Relaxed structures: La0.5Bi0.5Al0.75Sc0.25O3/LaGaO3 on LaGaO3(001)

Each layer is strained to the substrate's lattice, and an alloy is one ordered cell. In a superlattice, the layers' middles were held while the interfaces relaxed.

Bulk La0.5Bi0.5Al0.75Sc0.25O3, strained in its (001) plane, started from a⁻a⁻c⁺ tilts (La0.5Bi0.5Al0.75Sc0.25O3), relaxed in r2SCAN:
{"group": "P-1", "cell": {"a": 5.509, "b": 5.509, "c": 7.673, "alpha": 90.25, "beta": 90.33, "gamma": 90.0}, "sites": [["Al", "1a", 0, 0, 0], ["Al", "1b", 0, 0, 0.5], ["Al", "1e", 0.5, 0.5, 0], ["Bi", "2i", 0.0164, 0.4427, 0.7515], ["La", "2i", 0.4962, 0.0152, 0.2403], ["O", "2i", 0.0501, 0.0256, 0.7517], ["O", "2i", 0.1866, 0.2883, 0.4798], ["O", "2i", 0.2486, 0.7529, 0.0284], ["O", "2i", 0.2566, 0.2418, 0.0225], ["O", "2i", 0.2878, 0.8116, 0.4741], ["O", "2i", 0.4388, 0.5027, 0.7631], ["Sc", "1h", 0.5, 0.5, 0.5]]}

Bulk La0.5Bi0.5Al0.75Sc0.25O3, strained in its (001) plane, started from a⁻a⁻c⁻ tilts (La0.5Bi0.5Al0.75Sc0.25O3), relaxed in r2SCAN:
{"group": "P-1", "cell": {"a": 5.509, "b": 5.509, "c": 7.673, "alpha": 90.25, "beta": 90.34, "gamma": 90.0}, "sites": [["Al", "1a", 0, 0, 0], ["Al", "1b", 0, 0, 0.5], ["Al", "1e", 0.5, 0.5, 0], ["Bi", "2i", 0.0164, 0.4427, 0.7514], ["La", "2i", 0.4963, 0.0152, 0.2403], ["O", "2i", 0.0501, 0.0255, 0.7517], ["O", "2i", 0.1866, 0.2883, 0.4799], ["O", "2i", 0.2485, 0.7529, 0.0284], ["O", "2i", 0.2566, 0.2418, 0.0224], ["O", "2i", 0.2878, 0.8117, 0.4741], ["O", "2i", 0.4389, 0.5028, 0.7631], ["Sc", "1h", 0.5, 0.5, 0.5]]}

A superlattice of the two layers (8 Al, 6 Bi, 13 Ga, 18 La, 72 O and 3 Sc atoms), relaxed in r2SCAN:
120
Lattice="5.509 0 0 0 5.509 0 0.123 0.0917 46.4105" pbc="T T T"
O 4.151 1.344 0.21
O 4.168 4.176 0.188
O 2.382 2.786 1.829
La 2.8 5.424 1.809
O 0.331 0.159 1.886
Bi 0.073 2.439 1.934
O 3.962 1.068 3.601
O 4.496 3.949 3.67
Al 0.033 0.016 3.827
Sc 2.772 2.774 3.837
O 1.053 1.607 4.011
O 1.609 4.49 4.044
La 2.769 0.112 5.826
Bi 5.456 3.097 5.773
O 5.259 5.395 5.766
O 3.128 2.762 5.853
O 1.457 1.365 7.5
O 1.413 4.18 7.454
Al 0.045 0.033 7.673
Al 2.799 2.788 7.673
O 4.141 4.211 7.845
O 4.186 1.395 7.891
O 2.473 2.81 9.49
La 2.831 5.467 9.516
O 0.332 0.183 9.578
Bi 0.146 2.48 9.579
O 3.99 1.087 11.31
O 4.547 3.97 11.354
Al 0.067 0.05 11.509
Sc 2.822 2.805 11.509
O 1.096 1.639 11.664
O 1.654 4.522 11.707
Bi 5.497 3.129 13.438
O 5.311 5.426 13.44
La 2.812 0.142 13.502
O 3.171 2.799 13.528
O 1.502 1.4 15.145
O 1.465 4.219 15.115
Al 0.1 0.069 15.343
Al 2.823 2.821 15.341
O 4.201 4.232 15.525
O 4.231 1.428 15.572
O 0.401 0.221 17.239
Bi 0.128 2.527 17.242
O 2.497 2.846 17.153
La 2.872 5.501 17.18
O 4.061 1.163 18.915
O 4.56 4.027 18.947
Al 0.095 0.084 19.159
Sc 2.854 2.859 19.157
O 1.163 1.65 19.384
O 1.673 4.55 19.394
Bi 5.558 3.15 21.096
O 5.258 5.448 21.084
La 2.805 0.251 21.158
O 3.288 2.796 21.179
O 1.317 1.636 22.763
O 1.658 4.4 22.805
Ga 0.109 0.117 23.062
Ga 2.852 2.844 23.084
O 4.413 4.062 23.332
O 4.067 1.284 23.362
O 0.491 0.151 25.009
La 0.084 2.721 24.991
O 2.496 2.893 25.01
La 2.896 5.473 25.03
O 4.122 1.335 26.671
O 4.385 4.085 26.663
Ga 0.119 0.091 26.952
Ga 2.877 2.842 26.957
O 1.372 1.598 27.239
O 1.63 4.355 27.237
La 2.847 0.207 28.898
O 3.257 2.799 28.895
La 0.152 2.962 28.891
O 5.252 5.55 28.893
O 1.367 1.606 30.547
O 1.634 4.36 30.547
Ga 0.123 0.092 30.835
Ga 2.878 2.846 30.835
O 4.121 1.332 31.122
O 4.388 4.087 31.122
O 0.502 0.141 32.782
La 0.092 2.729 32.782
O 2.498 2.895 32.782
La 2.908 5.483 32.782
O 4.121 1.332 34.441
O 4.388 4.087 34.441
Ga 0.123 0.092 34.728
Ga 2.878 2.846 34.728
O 1.367 1.606 35.016
O 1.634 4.36 35.016
La 2.847 0.209 36.676
O 3.257 2.797 36.676
La 0.154 2.964 36.676
O 5.253 5.552 36.676
O 1.364 1.606 38.336
O 1.638 4.361 38.334
Ga 0.123 0.088 38.626
Ga 2.878 2.842 38.622
O 4.116 1.324 38.91
O 4.393 4.077 38.911
O 0.497 0.134 40.572
La 5.599 2.72 40.581
O 2.501 2.891 40.567
La 2.905 5.474 40.569
O 4.109 1.313 42.238
O 4.391 4.074 42.249
Ga 2.871 2.833 42.509
Ga 0.125 5.588 42.531
O 1.358 1.606 42.796
O 1.635 4.354 42.797
La 2.865 0.16 44.446
O 3.239 2.806 44.446
La 0.154 2.912 44.496
O 5.284 5.586 44.481
O 1.457 1.475 46.125
O 1.518 4.319 46.102
Ga 2.901 2.867 46.352
Al 0.129 5.586 46.357
